Relaxed crystal structures

GdAuTe2 (P-421m), relaxed in r2SCAN+rVV10:
{"group": "P-42_1m", "cell": {"a": 6.829, "c": 4.93}, "sites": [["Gd", "2c", 0, 0.5, 0.1729], ["Au", "2a", 0, 0, 0], ["Te", "4e", 0.1998, 0.6998, 0.6994]]}

GdAuTe2 (P3m1), relaxed in r2SCAN+rVV10:
{"group": "P3m1", "cell": {"a": 4.524, "c": 6.919}, "sites": [["Gd", "1a", 0, 0, 0], ["Te", "1b", "1/3", "2/3", 0.2359], ["Te", "1c", "2/3", "1/3", 0.7403], ["Au", "1b", "1/3", "2/3", 0.6383]]}
